Relaxed point defects in Th3GeO8 (I-42m)

Each is one defect in a periodic cell, named by the atoms that it adds and removes. Nearby atoms may have rearranged, and its site needn't be the most stable one. Unless it was free, the lattice is the bulk crystal's, which may come from another functional.

N in place of one O atom (Ge5NO39Th15, charge +1, atomic moments summing to 1.4 μB), loosely relaxed in r2SCAN:
60
Lattice="8.2174 2.7391 -5.6707 -2.7391 8.2174 -5.6707 8.2174 2.7391 5.6707" pbc="T T T"
O 4.443 9.899 -9.573
Th 8.28 10.956 -8.597
Th 5.503 8.212 -8.518
O 3.813 7.147 -7.468
O 1.676 9.273 -7.449
O 7.104 9.418 -7.394
O 6.559 6.577 -6.7
O 4.327 9.804 -6.652
O 9.922 9.894 -6.705
Ge 5.505 5.511 -5.675
Th 2.743 8.178 -5.705
Th 8.212 8.264 -5.706
Ge 10.968 10.965 -5.672
Ge 5.294 10.784 -5.504
O -1.026 6.546 -4.657
O 4.416 6.552 -4.671
O 9.869 6.55 -4.697
O 12.045 9.888 -4.68
O 9.915 12.048 -4.667
O 6.566 4.449 -4.649
O 6.488 9.81 -4.587
O 7.149 7.201 -3.951
O 3.828 3.789 -3.874
O 9.254 3.785 -3.854
O 1.718 7.134 -3.936
O 3.789 9.285 -3.926
O 9.264 9.295 -3.941
Th 8.209 5.553 -2.915
Th 10.946 8.229 -2.867
Th 8.218 10.973 -2.857
Th 5.522 2.729 -2.803
Th 2.763 5.48 -2.815
Th 5.477 8.239 -2.816
O 11.982 4.418 -1.756
O 1.022 4.461 -1.8
O 4.48 6.495 -1.775
O 9.92 6.507 -1.783
O 6.678 4.368 -1.698
O 6.548 9.925 -1.748
O 1.671 1.698 -1.043
O 3.824 3.812 -1.007
O 7.16 7.161 -1.029
O 12.651 7.158 -0.992
O 3.819 9.29 -1.016
O 9.296 9.279 -1.039
N 9.143 3.693 -0.901
Th 0.005 0.005 0.001
Ge 2.745 2.744 -0.014
Th 5.5 5.472 0.006
Th 11.04 5.567 0.005
Ge 8.239 8.212 -0.019
O 3.782 1.646 0.995
O 9.324 7.152 0.982
O 7.054 3.751 1.097
O 9.86 4.38 1.626
O 6.566 6.529 1.75
O 4.41 4.422 1.76
Th 8.238 5.466 2.822
Th 5.47 2.748 2.853
O 7.16 3.813 3.931

N in place of one O atom (Ge5NO39Th15, charge +3, atomic moments summing to 1.5 μB), loosely relaxed in r2SCAN:
60
Lattice="8.2174 2.7391 -5.6707 -2.7391 8.2174 -5.6707 8.2174 2.7391 5.6707" pbc="T T T"
O 4.437 9.889 -9.59
Th 8.287 10.936 -8.635
Th 5.514 8.22 -8.489
O 3.823 7.143 -7.461
O 1.669 9.259 -7.482
O 7.109 9.44 -7.423
O 6.566 6.575 -6.697
O 4.29 9.782 -6.655
O 9.957 9.883 -6.717
Th 8.237 8.351 -5.764
Ge 5.503 5.522 -5.662
Th 2.701 8.136 -5.739
Ge 10.972 10.96 -5.672
Ge 4.99 10.51 -5.17
O 9.908 6.547 -4.74
O -0.998 6.564 -4.671
O 4.418 6.575 -4.668
O 12.076 9.873 -4.712
O 9.963 12.08 -4.658
O 6.571 4.499 -4.583
O 6.556 9.904 -4.623
O 7.16 7.294 -4.005
O 9.293 9.332 -3.973
O 3.955 9.437 -4.039
O 3.851 3.779 -3.887
O 9.262 3.786 -3.877
O 1.813 7.19 -3.887
Th 8.332 5.671 -3.166
Th 5.481 2.65 -2.874
Th 10.937 8.269 -2.859
Th 8.182 10.979 -2.89
Th 2.783 5.452 -2.816
Th 5.508 8.178 -2.762
O 1.052 4.455 -1.791
O 4.623 6.335 -1.822
O 9.907 6.501 -1.819
O 6.542 9.894 -1.763
O 11.89 4.402 -1.72
O 7.163 4.2 -1.525
O 3.807 9.238 -1.081
O 9.304 9.267 -1.05
O 1.688 1.68 -1.037
O 3.913 3.779 -1.007
N 8.305 3.871 -1.022
O 12.652 7.135 -0.958
O 7.145 7.151 -1.045
Ge 2.799 2.72 -0.044
Th 10.972 5.588 0.035
Ge 8.229 8.199 -0.037
Th 5.508 10.932 -0.014
Th 5.476 5.502 0.107
O 3.811 1.635 1.004
O 9.335 7.18 0.978
O 6.989 3.784 1.17
O 9.853 4.423 1.656
O 4.402 4.43 1.809
O 6.584 6.557 1.754
Th 8.231 5.461 2.872
Th 5.406 2.767 2.955
O 7.132 3.797 3.976

N in place of one O atom (Ge5NO39Th15, atomic moments summing to 0.7 μB), loosely relaxed in r2SCAN:
60
Lattice="8.2174 2.7391 -5.6707 -2.7391 8.2174 -5.6707 8.2174 2.7391 5.6707" pbc="T T T"
Th 5.487 10.958 -11.331
O 4.43 9.894 -9.578
Th 5.489 8.213 -8.511
Th 8.257 10.956 -8.496
O 3.802 7.16 -7.439
O 1.672 9.264 -7.444
O 7.162 9.272 -7.436
O 6.553 6.548 -6.683
O 4.379 9.86 -6.666
O 9.896 9.896 -6.687
Ge 5.49 5.481 -5.671
Th 2.735 8.208 -5.681
Th 8.208 8.215 -5.677
Ge 10.964 10.962 -5.674
Ge 5.436 10.91 -5.624
O 6.547 4.403 -4.666
O -1.064 6.538 -4.665
O 4.41 6.534 -4.663
O 9.878 6.538 -4.672
O 12.025 9.884 -4.667
O 9.901 12.029 -4.664
O 6.494 9.82 -4.619
O 3.789 3.776 -3.9
O 1.69 7.14 -3.922
O 7.153 7.159 -3.917
O 3.764 9.244 -3.893
O 9.261 9.276 -3.921
O 9.256 3.769 -3.841
Th 10.959 8.234 -2.854
Th 8.208 10.955 -2.851
Th 5.489 2.725 -2.832
Th 2.747 5.476 -2.831
Th 8.22 5.504 -2.822
Th 5.476 8.225 -2.83
O 1.052 4.422 -1.772
O 6.526 4.421 -1.769
O 12.041 4.435 -1.767
O 4.426 6.53 -1.758
O 9.922 6.556 -1.771
O 6.54 9.907 -1.752
O 1.671 1.673 -1.016
O 3.807 3.804 -1.011
N 9.277 3.798 -0.981
O 7.159 7.145 -1.013
O 12.638 7.156 -1.012
O 3.826 9.29 -0.998
O 9.283 9.288 -1.018
Ge 2.74 2.739 -0.003
Th 5.479 5.469 -0.003
Th 10.993 5.506 -0.022
Ge 8.225 8.217 -0.004
O 3.797 1.66 1.001
O 9.297 7.149 1.001
O 7.087 3.757 1.051
O 9.865 4.382 1.679
O 4.408 4.421 1.751
O 6.539 6.519 1.76
Th 5.496 2.755 2.827
Th 8.228 5.472 2.82
O 7.179 3.803 3.919

N in place of one O atom (Ge5NO39Th15, charge +2, atomic moments summing to 0.8 μB), loosely relaxed in r2SCAN:
60
Lattice="8.2174 2.7391 -5.6707 -2.7391 8.2174 -5.6707 8.2174 2.7391 5.6707" pbc="T T T"
O 4.612 10.108 -9.525
Th 5.507 8.268 -8.55
Th 8.281 11.003 -8.525
O 3.753 7.318 -7.476
O 7.187 9.34 -7.487
O 1.495 9.48 -7.254
O 6.506 6.617 -6.674
O 4.398 9.916 -6.675
O 9.856 9.953 -6.672
Th 8.117 8.273 -5.718
Ge 10.969 10.979 -5.672
Ge 5.499 5.512 -5.647
Th 2.819 8.217 -5.609
O 9.872 5.576 -4.651
O -1.045 6.624 -4.682
O 6.585 9.936 -4.727
O 6.545 4.427 -4.645
O 4.425 6.577 -4.633
O 12.057 9.961 -4.641
O 9.953 12.029 -4.582
N 9.531 4.356 -4.173
O 3.799 3.804 -3.898
O 12.527 7.137 -3.913
O 1.706 7.159 -3.863
O 7.179 7.198 -3.903
O 9.3 9.162 -3.94
O 3.847 9.312 -3.886
Th 5.513 2.775 -2.872
Th 8.212 10.921 -2.924
Th 2.722 5.458 -2.78
Th 5.451 8.204 -2.81
Th 8.105 5.573 -2.65
Th 11 8.289 -2.725
O 12.037 4.443 -1.752
O 9.922 6.559 -1.77
O 6.542 9.89 -1.816
O 1.056 4.386 -1.663
O 6.444 4.449 -1.717
O 4.376 6.556 -1.711
O 1.687 1.518 -1.218
O 9.225 3.85 -1.093
O 3.774 3.835 -1.009
O 7.159 7.172 -0.971
O 12.609 7.233 -1.001
O 3.827 9.341 -0.971
O 9.328 9.302 -1.005
Ge 3.081 2.313 -0.386
Ge 8.202 2.785 -0.024
Th 10.976 5.513 0.003
Ge 8.24 8.265 0.016
Th 5.398 5.49 0.057
O 3.967 1.567 1.006
O 7.139 3.835 1.013
O 9.284 7.174 1.032
O 9.905 4.4 1.678
O 6.525 6.538 1.775
Th 5.489 2.772 2.813
Th 8.248 5.487 2.798
O 7.143 3.853 3.91
Th 8.236 2.769 5.572

N in place of one O atom (Ge5NO39Th15, charge -1), loosely relaxed in r2SCAN:
60
Lattice="8.2174 2.7391 -5.6707 -2.7391 8.2174 -5.6707 8.2174 2.7391 5.6707" pbc="T T T"
O 4.441 9.926 -9.555
Th 5.471 8.224 -8.48
Th 8.18 10.982 -8.45
O 3.788 7.165 -7.423
O 7.183 9.218 -7.441
O 1.677 9.261 -7.44
O 6.548 6.538 -6.664
O 4.394 9.868 -6.653
O 9.886 9.886 -6.663
Ge 5.476 5.463 -5.671
Th 2.733 8.219 -5.659
Th 8.204 8.202 -5.657
Ge 10.96 10.958 -5.673
O 6.533 4.378 -4.674
O -1.102 6.536 -4.667
O 4.414 6.534 -4.66
O 9.91 6.565 -4.671
O 6.532 9.862 -4.653
O 12.026 9.898 -4.654
O 9.896 12.022 -4.66
O 9.321 3.826 -3.996
O 3.776 3.792 -3.91
O 7.182 7.136 -3.889
O 1.663 7.169 -3.899
O 3.775 9.236 -3.876
O 9.274 9.27 -3.907
Th 2.728 5.488 -2.853
Th 5.456 2.741 -2.843
Th 8.258 5.418 -2.787
Th 5.488 8.195 -2.848
Th 10.969 8.222 -2.833
Th 8.21 10.947 -2.84
O 1.061 4.418 -1.757
O 6.485 4.434 -1.782
O 12.067 4.435 -1.779
O 4.408 6.538 -1.756
O 9.905 6.58 -1.769
O 6.529 9.893 -1.764
N 9.346 3.858 -1.078
O 1.68 1.672 -1.021
O 3.803 3.806 -1.021
O 7.141 7.144 -0.994
O 12.637 7.159 -1.033
O 3.824 9.286 -0.989
O 9.264 9.295 -0.999
Ge 8.271 2.782 -0.058
Ge 2.74 2.74 -0.005
Th 5.479 5.474 -0.006
Th 10.93 5.451 -0.038
Ge 8.204 8.222 0.008
O 3.838 1.694 0.989
O 7.136 3.789 1.01
O 9.262 7.149 1.016
O 4.424 4.431 1.748
O 9.91 4.429 1.79
O 6.514 6.53 1.776
Th 5.502 2.756 2.814
Th 8.218 5.489 2.828
O 7.184 3.799 3.904
Th 8.215 2.739 5.669
